Relaxed structures from a DFT study of these cases:
- pentakis(dimethylamido)tantalum adsorbed on bare Cu(111)
- the reaction Ta(NMe2)5 → C10H29N5Ta* + H* (by C-H scission; Ta(NMe2)5 = pentakis(dimethylamido)tantalum) on bare Cu(111)
- the reaction Ta(NMe2)5 → Ta(NMe2)4* + NMe2* (Ta(NMe2)5 = pentakis(dimethylamido)tantalum) on bare Cu(111)

They can include metastable forms and reference structures, such as a clean host or a free molecule. Learned potentials proposed many of the starting structures, and made any amorphous part.

A slab (C10Cu64H30N5Ta), relaxed in r2SCAN+rVV10 with the first 32 atoms held:
110
Lattice="10.07 0 0 -5.035 8.7209 0 0 0 27.5" pbc="T T F"
Cu 0 1.454 6
Cu 2.518 1.454 6
Cu 5.035 1.454 6
Cu 7.552 1.454 6
Cu -1.259 3.634 6
Cu 1.259 3.634 6
Cu 3.776 3.634 6
Cu 6.294 3.634 6
Cu -2.518 5.814 6
Cu 0 5.814 6
Cu 2.518 5.814 6
Cu 5.035 5.814 6
Cu -3.776 7.994 6
Cu -1.259 7.994 6
Cu 1.259 7.994 6
Cu 3.776 7.994 6
Cu 1.259 0.727 8.056
Cu 3.776 0.727 8.056
Cu 6.294 0.727 8.056
Cu 8.811 0.727 8.056
Cu 0 2.907 8.056
Cu 2.518 2.907 8.056
Cu 5.035 2.907 8.056
Cu 7.552 2.907 8.056
Cu -1.259 5.087 8.056
Cu 1.259 5.087 8.056
Cu 3.776 5.087 8.056
Cu 6.294 5.087 8.056
Cu -2.518 7.267 8.056
Cu 0 7.267 8.056
Cu 2.518 7.267 8.056
Cu 5.035 7.267 8.056
Cu 2.508 0.005 10.102
Cu 5.027 0.005 10.105
Cu 7.542 0.002 10.104
Cu 10.063 0.008 10.104
Cu 1.25 2.183 10.105
Cu 3.767 2.183 10.098
Cu 6.284 2.185 10.099
Cu 8.805 2.182 10.1
Cu -0.009 4.364 10.094
Cu 2.511 4.364 10.094
Cu 5.027 4.367 10.101
Cu 7.541 4.366 10.097
Cu -1.266 6.548 10.1
Cu 1.25 6.549 10.102
Cu 3.768 6.546 10.097
Cu 6.285 6.547 10.099
Cu -0.007 1.459 12.148
Cu 2.511 1.459 12.143
Cu 5.023 1.464 12.142
Cu 7.537 1.46 12.129
Cu -1.27 3.642 12.119
Cu 1.249 3.647 12.129
Cu 3.767 3.636 12.128
Cu 6.282 3.638 12.138
Cu -2.529 5.824 12.128
Cu -0.011 5.812 12.131
Cu 2.512 5.819 12.123
Cu 5.026 5.822 12.136
Cu -3.785 7.999 12.144
Cu -1.274 8.002 12.14
Cu 1.244 8 12.148
Cu 3.769 7.999 12.133
H 0.121 1.782 14.325
H 0.872 7.889 14.296
H -1.85 5.76 14.63
H 2.783 3.902 14.681
H 7.282 4.261 14.737
H 3.713 5.405 14.767
H -1.195 2.755 15.008
H 2.165 6.926 15.039
H -1.293 7.947 15.186
H 2.246 1.722 15.295
C -0.327 2.157 15.276
C -2.403 5.119 15.322
C 1.286 7.523 15.266
C 3.329 4.556 15.365
H 4.219 4.014 15.727
H 6.779 5.672 15.67
H -0.659 1.257 15.816
H 1.594 8.431 15.809
N 0.647 2.91 16.031
N 0.286 6.776 15.992
C 1.799 2.048 16.25
C -0.873 7.642 16.16
N -1.567 4.688 16.414
N 2.488 5.001 16.448
H 7.349 2.937 16.741
Ta 0.459 4.849 16.676
H -1.658 7.153 16.733
H -0.58 8.567 16.679
H 1.489 1.135 16.779
H 2.567 2.548 16.835
H 3.654 6.745 16.774
C 7.737 3.812 17.286
C 3.253 5.878 17.321
H 6.865 4.342 17.698
H 4.115 5.342 17.745
H -1.723 3.45 18.115
H 2.637 6.25 18.141
N 0.442 4.87 18.644
H 1.645 3.163 18.844
H -0.77 6.577 18.781
C -0.268 5.858 19.428
C 1.133 3.898 19.464
H 0.431 3.363 20.119
H 1.881 4.385 20.107
H -1.027 5.384 20.067
H 0.42 6.411 20.084

A slab (C10Cu64H30N5Ta), relaxed in r2SCAN+rVV10 with the first 32 atoms held:
110
Lattice="10.07 0 0 -5.035 8.7209 0 0 0 27.5" pbc="T T F"
Cu 0 1.454 6
Cu 2.518 1.454 6
Cu 5.035 1.454 6
Cu 7.552 1.454 6
Cu -1.259 3.634 6
Cu 1.259 3.634 6
Cu 3.776 3.634 6
Cu 6.294 3.634 6
Cu -2.518 5.814 6
Cu 0 5.814 6
Cu 2.518 5.814 6
Cu 5.035 5.814 6
Cu -3.776 7.994 6
Cu -1.259 7.994 6
Cu 1.259 7.994 6
Cu 3.776 7.994 6
Cu 1.259 0.727 8.056
Cu 3.776 0.727 8.056
Cu 6.294 0.727 8.056
Cu 8.811 0.727 8.056
Cu 0 2.907 8.056
Cu 2.518 2.907 8.056
Cu 5.035 2.907 8.056
Cu 7.552 2.907 8.056
Cu -1.259 5.087 8.056
Cu 1.259 5.087 8.056
Cu 3.776 5.087 8.056
Cu 6.294 5.087 8.056
Cu -2.518 7.267 8.056
Cu 0 7.267 8.056
Cu 2.518 7.267 8.056
Cu 5.035 7.267 8.056
Cu 2.509 0.003 10.101
Cu 5.029 0.007 10.098
Cu 7.543 0.003 10.098
Cu 10.063 0.006 10.101
Cu 1.249 2.187 10.1
Cu 3.769 2.183 10.101
Cu 6.285 2.184 10.102
Cu 8.804 2.187 10.105
Cu -0.009 4.365 10.105
Cu 2.507 4.367 10.101
Cu 5.026 4.364 10.093
Cu 7.548 4.363 10.097
Cu -1.265 6.545 10.098
Cu 1.252 6.546 10.105
Cu 3.765 6.546 10.102
Cu 6.286 6.549 10.099
Cu -0.01 1.46 12.145
Cu 2.501 1.458 12.129
Cu 5.029 1.456 12.144
Cu 7.543 1.454 12.133
Cu -1.267 3.64 12.149
Cu 1.248 3.638 12.143
Cu 3.764 3.643 12.123
Cu 6.282 3.644 12.122
Cu -2.523 5.817 12.123
Cu -0.01 5.821 12.143
Cu 2.504 5.819 12.149
Cu 5.026 5.813 12.122
Cu -3.791 8.003 12.143
Cu -1.262 8.001 12.127
Cu 1.249 8.001 12.142
Cu 3.766 8.005 12.131
H 4.962 1.802 14.48
H -1.532 3.619 14.507
H 2.749 5.883 14.498
H -3.735 7.698 14.454
H 3.885 3.201 14.66
H -2.662 6.297 14.652
H 7.163 2.608 14.985
H 4.121 6.9 14.972
C 4.339 2.371 15.208
C -3.116 7.133 15.191
C 7.997 3.189 15.377
C 3.288 6.32 15.366
H 3.538 1.68 15.518
H -2.315 7.825 15.498
H 2.043 4.082 15.816
H -0.827 5.432 15.816
H 2.571 7.003 15.848
H -1.359 2.507 15.865
N 5.114 2.844 16.318
N 7.548 4.231 16.269
N 3.737 5.285 16.265
N 6.172 6.672 16.3
H 6.285 1.075 16.412
H 5.01 8.447 16.373
C 2.587 4.495 16.68
C -1.371 5.022 16.681
Ta 5.643 4.76 16.785
C -4.459 7.796 17.026
C 5.677 1.729 17.056
H -0.658 4.392 17.233
H 1.874 5.127 17.23
H 2.887 3.669 17.325
H -1.672 5.85 17.323
H 4.877 1.106 17.483
H -3.658 8.418 17.454
H 4.969 7.457 17.841
H 6.312 2.077 17.872
N 5.641 4.769 18.762
H 7.595 4.019 18.966
H 3.688 5.523 18.954
C 6.761 4.347 19.584
C 4.52 5.197 19.578
H 6.471 3.515 20.241
H 4.168 4.38 20.223
H -2.961 5.168 20.226
H 4.808 6.033 20.231

A slab (C10Cu64H30N5Ta), relaxed in r2SCAN+rVV10 with the first 32 atoms held:
110
Lattice="10.07 0 0 -5.035 8.7209 0 0 0 27.5" pbc="T T F"
Cu 0 1.454 6
Cu 2.518 1.454 6
Cu 5.035 1.454 6
Cu 7.552 1.454 6
Cu -1.259 3.634 6
Cu 1.259 3.634 6
Cu 3.776 3.634 6
Cu 6.294 3.634 6
Cu -2.518 5.814 6
Cu 0 5.814 6
Cu 2.518 5.814 6
Cu 5.035 5.814 6
Cu -3.776 7.994 6
Cu -1.259 7.994 6
Cu 1.259 7.994 6
Cu 3.776 7.994 6
Cu 1.259 0.727 8.056
Cu 3.776 0.727 8.056
Cu 6.294 0.727 8.056
Cu 8.811 0.727 8.056
Cu 0 2.907 8.056
Cu 2.518 2.907 8.056
Cu 5.035 2.907 8.056
Cu 7.552 2.907 8.056
Cu -1.259 5.087 8.056
Cu 1.259 5.087 8.056
Cu 3.776 5.087 8.056
Cu 6.294 5.087 8.056
Cu -2.518 7.267 8.056
Cu 0 7.267 8.056
Cu 2.518 7.267 8.056
Cu 5.035 7.267 8.056
Cu 2.51 0.008 10.095
Cu 5.029 0.004 10.1
Cu 7.547 0.003 10.106
Cu 10.06 0.005 10.103
Cu 1.252 2.186 10.097
Cu 3.769 2.184 10.103
Cu 6.287 2.184 10.097
Cu 8.803 2.184 10.097
Cu -0.007 4.368 10.106
Cu 2.51 4.365 10.101
Cu 5.028 4.363 10.098
Cu 7.546 4.364 10.1
Cu -1.262 6.544 10.101
Cu 1.251 6.545 10.107
Cu 3.769 6.547 10.103
Cu 6.284 6.543 10.094
Cu -0.009 1.466 12.129
Cu 2.504 1.462 12.133
Cu 5.031 1.46 12.138
Cu 7.545 1.46 12.14
Cu -1.267 3.636 12.136
Cu 1.252 3.64 12.14
Cu 3.77 3.639 12.137
Cu 6.288 3.634 12.133
Cu -2.531 5.822 12.125
Cu -0.007 5.823 12.149
Cu 2.514 5.815 12.141
Cu 5.028 5.815 12.133
Cu -3.779 7.993 12.121
Cu -1.269 8.004 12.127
Cu 1.251 8.005 12.143
Cu 3.767 7.996 12.149
H 0.013 6.284 14.286
H 4.125 7.856 14.352
H 3.442 0.518 14.649
H 2.072 1.644 14.648
H 7.099 3.847 14.775
H 5.759 5.002 14.759
H 0.29 0.303 14.937
H -1.163 5.158 14.997
C -0.425 5.917 15.246
C 2.847 1.172 15.288
C 4.595 8.287 15.267
H 0.478 8.352 15.252
C 6.352 4.358 15.411
H 3.706 5.855 15.464
H 3.49 1.997 15.635
H 8.813 0.079 15.8
H 5.696 3.566 15.808
H 0.414 5.447 15.783
N -0.997 7.013 15.99
N 5.193 7.245 16.067
C 0.053 7.997 16.207
N 2.26 0.44 16.38
C 4.158 6.272 16.38
N 6.98 5.12 16.463
H 0.684 1.842 16.62
H -1.539 3.691 16.705
Ta -2.925 7.143 16.687
H 4.72 0.14 16.757
H 0.881 7.547 16.772
H 3.345 6.754 16.941
H 4.55 5.448 16.972
C 1.472 1.344 17.205
C -2.291 4.235 17.297
H 2.108 2.136 17.625
H 7.142 3.478 17.779
H 0.995 0.809 18.027
H -1.769 4.794 18.075
N -2.877 7.182 18.658
H -1.182 8.414 18.763
H 5.492 5.978 18.912
C -1.867 7.884 19.423
C 6.228 6.516 19.508
H -1.282 7.188 20.04
H 5.693 7.239 20.141
H -2.327 8.619 20.098
H 6.722 5.795 20.174

A slab (C10Cu64H30N5Ta), relaxed in r2SCAN+rVV10 with the first 32 atoms held:
110
Lattice="10.07 0 0 -5.035 8.7209 0 0 0 27.5" pbc="T T F"
Cu 0 1.454 6
Cu 2.518 1.454 6
Cu 5.035 1.454 6
Cu 7.552 1.454 6
Cu -1.259 3.634 6
Cu 1.259 3.634 6
Cu 3.776 3.634 6
Cu 6.294 3.634 6
Cu -2.518 5.814 6
Cu 0 5.814 6
Cu 2.518 5.814 6
Cu 5.035 5.814 6
Cu -3.776 7.994 6
Cu -1.259 7.994 6
Cu 1.259 7.994 6
Cu 3.776 7.994 6
Cu 1.259 0.727 8.056
Cu 3.776 0.727 8.056
Cu 6.294 0.727 8.056
Cu 8.811 0.727 8.056
Cu 0 2.907 8.056
Cu 2.518 2.907 8.056
Cu 5.035 2.907 8.056
Cu 7.552 2.907 8.056
Cu -1.259 5.087 8.056
Cu 1.259 5.087 8.056
Cu 3.776 5.087 8.056
Cu 6.294 5.087 8.056
Cu -2.518 7.267 8.056
Cu 0 7.267 8.056
Cu 2.518 7.267 8.056
Cu 5.035 7.267 8.056
Cu 2.51 0.004 10.101
Cu 5.026 0.003 10.1
Cu 7.543 0.004 10.101
Cu 10.065 0.006 10.102
Cu 1.248 2.183 10.105
Cu 3.77 2.184 10.096
Cu 6.285 2.187 10.098
Cu 8.805 2.182 10.105
Cu -0.009 4.365 10.099
Cu 2.51 4.368 10.105
Cu 5.028 4.365 10.099
Cu 7.544 4.366 10.098
Cu -1.267 6.546 10.1
Cu 1.253 6.546 10.104
Cu 3.767 6.543 10.102
Cu 6.286 6.547 10.096
Cu 2.511 1.457 12.13
Cu 5.029 1.455 12.134
Cu 7.534 1.458 12.132
Cu -1.273 3.641 12.13
Cu 1.248 3.64 12.135
Cu 3.772 3.638 12.128
Cu 6.285 3.639 12.138
Cu -2.531 5.824 12.133
Cu -0.013 5.821 12.129
Cu 5.034 5.819 12.132
Cu -3.78 7.995 12.141
Cu -1.268 8 12.146
Cu 1.244 8.004 12.145
Cu 3.766 8 12.122
Cu -0.008 1.456 12.152
Cu 2.507 5.822 12.151
H 0.02 1.022 14.25
H 2.484 6.283 14.266
H 3.044 1.998 14.713
H -0.558 5.286 14.712
H 4.432 3.096 14.755
H -1.95 4.195 14.768
H -0.966 2.295 15.002
H 3.469 5.008 15.016
C -0.339 1.436 15.226
C 2.838 5.864 15.241
H 1.885 0.118 15.337
H 0.606 7.172 15.345
C 3.807 2.421 15.371
C -1.316 4.868 15.378
H 9.109 0.635 15.658
H 4.473 1.605 15.696
H -1.976 5.688 15.708
H 3.455 6.662 15.684
N 0.777 1.774 16.072
N 1.716 5.518 16.078
C 1.555 0.563 16.29
C 0.934 6.725 16.299
N 3.206 3.111 16.484
N -0.71 4.174 16.487
H 7.703 2.872 16.74
H 4.874 4.399 16.743
Ta 1.249 3.645 16.761
H 1.546 7.483 16.809
H -4.098 8.528 16.795
H 2.437 0.759 16.898
H 0.051 6.523 16.901
C -1.745 3.575 17.314
C 4.246 3.698 17.314
H 4.916 2.917 17.704
H -2.421 4.348 17.709
H -1.309 3.033 18.155
H 3.815 4.239 18.158
N 1.249 3.642 18.731
H 1.935 1.666 18.902
H 0.569 5.62 18.906
C 1.638 2.502 19.535
C 0.855 4.779 19.537
H 0.809 2.169 20.175
H 2.484 2.752 20.19
H -0.001 4.528 20.18
H 1.677 5.105 20.189

A slab (C10Cu64H30N5Ta), relaxed in r2SCAN+rVV10 with the first 32 atoms held:
110
Lattice="10.07 0 0 -5.035 8.7209 0 0 0 27.5" pbc="T T F"
Cu 0 1.454 6
Cu 2.518 1.454 6
Cu 5.035 1.454 6
Cu 7.552 1.454 6
Cu -1.259 3.634 6
Cu 1.259 3.634 6
Cu 3.776 3.634 6
Cu 6.294 3.634 6
Cu -2.518 5.814 6
Cu 0 5.814 6
Cu 2.518 5.814 6
Cu 5.035 5.814 6
Cu -3.776 7.994 6
Cu -1.259 7.994 6
Cu 1.259 7.994 6
Cu 3.776 7.994 6
Cu 1.259 0.727 8.056
Cu 3.776 0.727 8.056
Cu 6.294 0.727 8.056
Cu 8.811 0.727 8.056
Cu 0 2.907 8.056
Cu 2.518 2.907 8.056
Cu 5.035 2.907 8.056
Cu 7.552 2.907 8.056
Cu -1.259 5.087 8.056
Cu 1.259 5.087 8.056
Cu 3.776 5.087 8.056
Cu 6.294 5.087 8.056
Cu -2.518 7.267 8.056
Cu 0 7.267 8.056
Cu 2.518 7.267 8.056
Cu 5.035 7.267 8.056
Cu 2.51 0.004 10.107
Cu 5.026 0.003 10.1
Cu 7.543 0.004 10.101
Cu 10.063 0.004 10.1
Cu 1.252 2.182 10.104
Cu 3.766 2.182 10.1
Cu 6.288 2.182 10.097
Cu 8.803 2.183 10.098
Cu -0.009 4.367 10.096
Cu 2.509 4.365 10.1
Cu 5.027 4.367 10.093
Cu 7.545 4.367 10.104
Cu -1.269 6.544 10.106
Cu 1.25 6.544 10.098
Cu 3.765 6.546 10.1
Cu 6.287 6.545 10.103
Cu -0.011 1.458 12.141
Cu 5.027 1.456 12.129
Cu 7.548 1.461 12.137
Cu -1.264 3.636 12.129
Cu 1.244 3.642 12.128
Cu 3.772 3.641 12.122
Cu 6.275 3.637 12.124
Cu -0.01 5.819 12.14
Cu 2.5 5.818 12.138
Cu 5.022 5.819 12.128
Cu -3.79 8 12.142
Cu -1.266 8 12.146
Cu 1.248 7.997 12.135
Cu 3.766 8.003 12.135
Cu 2.509 1.457 12.151
Cu -2.53 5.823 12.151
H -2.67 5.661 14.343
H 2.696 1.684 14.375
H 5.926 1.387 14.693
H 7.646 1.816 14.662
H 2.441 5.525 14.653
H 4.158 5.962 14.671
H 2.42 3.319 15.003
H 7.676 4.034 14.995
C 6.817 1.477 15.318
C 2.614 2.292 15.306
C -2.589 5.066 15.282
C 3.27 5.878 15.301
H 4.069 0.165 15.445
H -4.054 7.19 15.383
H 2.983 6.89 15.632
H 7.1 0.469 15.664
H 1.732 1.898 15.835
H -1.707 5.47 15.804
N 3.816 2.172 16.096
N 6.28 5.198 16.071
C 6.07 6.615 16.323
C 4.025 0.758 16.374
N 6.594 2.384 16.413
N 3.502 4.989 16.409
H -1.407 2.8 16.647
Ta 5.049 3.688 16.715
H 1.436 4.568 16.669
H 4.945 0.592 16.93
H 5.154 6.79 16.883
H -3.153 7.023 16.893
H 3.182 0.364 16.96
C 7.791 2.474 17.234
C 2.311 4.91 17.24
H 2.06 5.901 17.648
H 8.041 1.491 17.661
H 7.651 3.182 18.052
H 2.461 4.221 18.072
N 5.054 3.701 18.686
H 5.365 5.772 18.846
H 4.747 1.633 18.882
C 4.877 2.519 19.502
C 5.231 4.897 19.482
H 3.994 2.615 20.149
H 6.112 4.811 20.133
H 4.358 5.074 20.126
H 5.749 2.356 20.152

A slab (C10Cu64H30N5Ta), relaxed in r2SCAN+rVV10 with the first 32 atoms held:
110
Lattice="10.07 0 0 -5.035 8.7209 0 0 0 27.5" pbc="T T F"
Cu 0 1.454 6
Cu 2.518 1.454 6
Cu 5.035 1.454 6
Cu 7.552 1.454 6
Cu -1.259 3.634 6
Cu 1.259 3.634 6
Cu 3.776 3.634 6
Cu 6.294 3.634 6
Cu -2.518 5.814 6
Cu 0 5.814 6
Cu 2.518 5.814 6
Cu 5.035 5.814 6
Cu -3.776 7.994 6
Cu -1.259 7.994 6
Cu 1.259 7.994 6
Cu 3.776 7.994 6
Cu 1.259 0.727 8.056
Cu 3.776 0.727 8.056
Cu 6.294 0.727 8.056
Cu 8.811 0.727 8.056
Cu 0 2.907 8.056
Cu 2.518 2.907 8.056
Cu 5.035 2.907 8.056
Cu 7.552 2.907 8.056
Cu -1.259 5.087 8.056
Cu 1.259 5.087 8.056
Cu 3.776 5.087 8.056
Cu 6.294 5.087 8.056
Cu -2.518 7.267 8.056
Cu 0 7.267 8.056
Cu 2.518 7.267 8.056
Cu 5.035 7.267 8.056
Cu 2.509 0.005 10.1
Cu 5.026 0.005 10.099
Cu 7.545 0.005 10.1
Cu 10.061 0.002 10.095
Cu 1.25 2.184 10.099
Cu 3.767 2.183 10.098
Cu 6.288 2.185 10.098
Cu 8.803 2.184 10.099
Cu -0.008 4.363 10.099
Cu 2.51 4.367 10.105
Cu 5.028 4.364 10.101
Cu 7.542 4.366 10.102
Cu -1.269 6.545 10.105
Cu 1.253 6.544 10.103
Cu 3.766 6.546 10.102
Cu 6.288 6.545 10.102
Cu -0.012 1.451 12.129
Cu 2.508 1.459 12.138
Cu 5.027 1.467 12.129
Cu 7.542 1.459 12.143
Cu -1.271 3.636 12.128
Cu 1.251 3.635 12.134
Cu 3.769 3.634 12.135
Cu 6.283 3.635 12.141
Cu -2.529 5.817 12.15
Cu -0.01 5.818 12.132
Cu 5.025 5.818 12.126
Cu -3.79 8.003 12.134
Cu -1.273 8.003 12.136
Cu 1.252 8.002 12.127
Cu 3.768 8.004 12.141
Cu 2.508 5.822 12.15
H -2.96 5.364 14.396
H 2.931 6.178 14.377
H 1.142 2.898 14.63
H -1.154 8.62 14.6
H -0.53 3.477 14.692
H 0.517 8.034 14.664
H 2.368 4.639 15.06
H -2.39 6.903 15.07
C 0.263 3.029 15.296
C 2.759 5.618 15.325
C -2.777 5.925 15.34
C -0.271 8.496 15.265
H 5.084 0.797 15.528
H 7.403 3.341 15.542
H 2.655 8.2 15.518
H -0.052 2.011 15.58
H 3.757 5.496 15.775
H 6.3 6.049 15.802
N -1.872 5.2 16.199
N 1.862 6.345 16.19
N 0.567 3.847 16.439
N -0.572 7.7 16.422
C 7.618 3.892 16.472
C 2.444 7.654 16.452
H -2.518 8.522 16.648
H 2.52 3.043 16.662
Ta -0.004 5.774 16.811
H 6.658 4.009 16.997
H 3.406 7.538 16.973
H -1.788 3.285 17.085
H 1.784 8.265 17.066
C 1.602 3.224 17.244
C -1.596 8.344 17.225
H 3.786 0.605 17.581
H 1.265 2.246 17.62
H 1.864 3.85 18.099
H -1.854 7.735 18.093
N -0.003 5.784 18.782
H -1.855 4.809 18.967
H 1.849 6.759 18.96
C -1.058 5.21 19.593
C 1.05 6.366 19.589
H -0.672 4.397 20.224
H 0.665 7.186 20.211
H 1.487 5.616 20.263
H -1.497 5.966 20.259

A slab (C10Cu64H30N5Ta), relaxed in r2SCAN+rVV10 with the first 32 atoms held:
110
Lattice="10.07 0 0 -5.035 8.7209 0 0 0 27.5" pbc="T T F"
Cu 0 1.454 6
Cu 2.518 1.454 6
Cu 5.035 1.454 6
Cu 7.552 1.454 6
Cu -1.259 3.634 6
Cu 1.259 3.634 6
Cu 3.776 3.634 6
Cu 6.294 3.634 6
Cu -2.518 5.814 6
Cu 0 5.814 6
Cu 2.518 5.814 6
Cu 5.035 5.814 6
Cu -3.776 7.994 6
Cu -1.259 7.994 6
Cu 1.259 7.994 6
Cu 3.776 7.994 6
Cu 1.259 0.727 8.056
Cu 3.776 0.727 8.056
Cu 6.294 0.727 8.056
Cu 8.811 0.727 8.056
Cu 0 2.907 8.056
Cu 2.518 2.907 8.056
Cu 5.035 2.907 8.056
Cu 7.552 2.907 8.056
Cu -1.259 5.087 8.056
Cu 1.259 5.087 8.056
Cu 3.776 5.087 8.056
Cu 6.294 5.087 8.056
Cu -2.518 7.267 8.056
Cu 0 7.267 8.056
Cu 2.518 7.267 8.056
Cu 5.035 7.267 8.056
Cu 5.03 0.002 10.092
Cu 7.551 0.005 10.087
Cu -1.265 2.201 10.114
Cu 1.254 2.18 10.093
Cu 3.77 2.183 10.099
Cu 6.29 2.185 10.094
Cu -2.524 4.372 10.092
Cu -0.004 4.359 10.087
Cu 2.515 4.367 10.093
Cu 5.033 4.37 10.098
Cu -1.269 6.545 10.093
Cu 1.237 6.535 10.114
Cu 3.775 6.543 10.086
Cu -5.03 8.712 10.108
Cu -2.544 8.716 10.123
Cu -3.763 6.555 10.153
Cu -0.009 1.468 12.1
Cu 2.52 1.467 12.135
Cu 5.032 1.46 12.121
Cu 7.544 1.458 12.134
Cu 1.276 3.63 12.117
Cu 3.772 3.645 12.138
Cu 6.277 3.63 12.119
Cu 2.512 5.816 12.132
Cu 5.027 5.814 12.13
Cu -1.263 8.017 12.106
Cu 1.259 8.001 12.127
Cu 3.75 7.993 12.099
Cu -1.267 3.634 12.183
Cu -2.52 5.814 12.199
Cu 0 5.807 12.163
Cu -3.789 8.01 12.357
H -1.243 5.085 13.117
H 0.303 0.572 14.388
H 4.901 7.527 14.421
C -4.368 8.272 14.431
H -1.086 7.502 14.468
H 4.496 3.553 14.63
H -0.14 2.845 14.655
H -2.857 6.118 14.747
H 0.563 8.112 14.668
H 4.984 1.874 14.876
H 1.464 3.489 15.026
C -0.299 7.677 15.205
C 4.713 2.792 15.4
N -3.394 8.064 15.375
C 0.554 3.095 15.478
H 0.032 6.698 15.589
C -3.181 6.655 15.658
H 8.959 1.146 15.969
H 5.589 3.15 15.964
H 5.953 6.186 15.987
H 0.066 3.894 16.058
H 3.055 4.645 16.222
N 0.832 1.936 16.3
N 3.57 2.591 16.268
N -0.757 8.553 16.253
H -2.422 6.519 16.426
Ta 2.557 0.877 16.527
H 6.221 0.605 16.585
C -0.423 1.386 16.793
C 3.245 3.836 16.942
C 5.391 0.148 17.141
H -0.255 0.476 17.371
H -0.936 2.116 17.436
H 2.361 3.727 17.57
H 4.086 4.155 17.576
H 0.744 7.955 17.615
H 5.085 0.84 17.928
N 2.305 0.505 18.458
H -1.655 7.417 18.459
H 1.186 2.234 18.877
C -2.189 8.067 19.149
C 1.631 1.387 19.395
H -2.996 7.488 19.619
H 0.834 0.85 19.927
H -1.495 8.371 19.945
H 2.332 1.767 20.15

A slab (C10Cu64H30N5Ta), relaxed in r2SCAN+rVV10 with the first 32 atoms held:
110
Lattice="10.07 0 0 -5.035 8.7209 0 0 0 27.5" pbc="T T F"
Cu 0 1.454 6
Cu 2.518 1.454 6
Cu 5.035 1.454 6
Cu 7.552 1.454 6
Cu -1.259 3.634 6
Cu 1.259 3.634 6
Cu 3.776 3.634 6
Cu 6.294 3.634 6
Cu -2.518 5.814 6
Cu 0 5.814 6
Cu 2.518 5.814 6
Cu 5.035 5.814 6
Cu -3.776 7.994 6
Cu -1.259 7.994 6
Cu 1.259 7.994 6
Cu 3.776 7.994 6
Cu 1.259 0.727 8.056
Cu 3.776 0.727 8.056
Cu 6.294 0.727 8.056
Cu 8.811 0.727 8.056
Cu 0 2.907 8.056
Cu 2.518 2.907 8.056
Cu 5.035 2.907 8.056
Cu 7.552 2.907 8.056
Cu -1.259 5.087 8.056
Cu 1.259 5.087 8.056
Cu 3.776 5.087 8.056
Cu 6.294 5.087 8.056
Cu -2.518 7.267 8.056
Cu 0 7.267 8.056
Cu 2.518 7.267 8.056
Cu 5.035 7.267 8.056
Cu 2.522 0.001 10.092
Cu 5.037 0.002 10.109
Cu 7.525 0.007 10.102
Cu 1.254 2.182 10.088
Cu 3.781 2.175 10.099
Cu 6.289 2.215 10.149
Cu 8.793 2.167 10.091
Cu 0 4.372 10.083
Cu 2.512 4.367 10.084
Cu 5.041 4.357 10.106
Cu 7.541 4.368 10.136
Cu -3.761 6.531 10.116
Cu -1.289 6.528 10.139
Cu 1.244 6.569 10.101
Cu 3.76 6.554 10.069
Cu 5.025 8.718 10.088
Cu 0.01 1.44 12.124
Cu 2.513 1.454 12.119
Cu -1.195 3.588 12.063
Cu 1.272 3.63 12.129
Cu 3.754 3.628 12.108
Cu 0.02 5.821 12.117
Cu 2.5 5.823 12.104
Cu 4.963 5.859 12.053
Cu -3.779 8.008 12.102
Cu -1.25 7.994 12.135
Cu 3.748 8.011 12.123
Cu 5.038 1.448 12.159
Cu 7.539 1.438 12.159
Cu 6.271 3.661 12.271
Cu -2.48 5.81 12.309
Cu 1.253 8.011 12.278
N 6.893 4.752 13.888
H -1.434 3.597 14.246
H 5.273 6.085 14.151
H 2.933 5.314 14.439
H 2.514 0.348 14.521
H 3.865 2.431 14.539
H 0.527 4.76 14.549
H 3.913 8.565 14.56
C 5.912 5.409 14.736
C 7.721 3.927 14.756
H -0.65 1.451 15.066
H 7.198 3.018 15.077
H -0.586 5.936 15.234
H -1.84 7.6 15.208
H 5.257 4.691 15.252
C 9.003 0.503 15.432
N 4.411 0.589 15.389
C 0.386 5.465 15.383
C 2.754 5.852 15.386
N 1.44 6.446 15.386
C -1.923 8.678 15.361
C 4.325 2.032 15.459
H 5.317 2.478 15.544
H 6.404 6.023 15.512
H 3.535 6.605 15.495
Ta 1.072 8.347 15.599
H -2.055 4.479 15.664
N 7.692 0.706 16.025
H 9.704 0.071 16.163
H 2.85 5.128 16.21
H 2.562 0.144 16.296
H 3.713 2.355 16.315
H 0.37 4.9 16.328
H 8.333 2.464 16.982
C 7.765 1.554 17.204
H 6.771 1.856 17.539
N 0.573 8.021 17.522
H 4.155 0.805 17.757
H 1.96 6.453 17.784
H 8.266 1.035 18.032
C 4.728 0.099 18.351
C 1.302 7.091 18.369
H 0.607 6.452 18.93
H -1.008 8.178 18.902
H 5.296 0.669 19.103
H 1.914 7.625 19.109
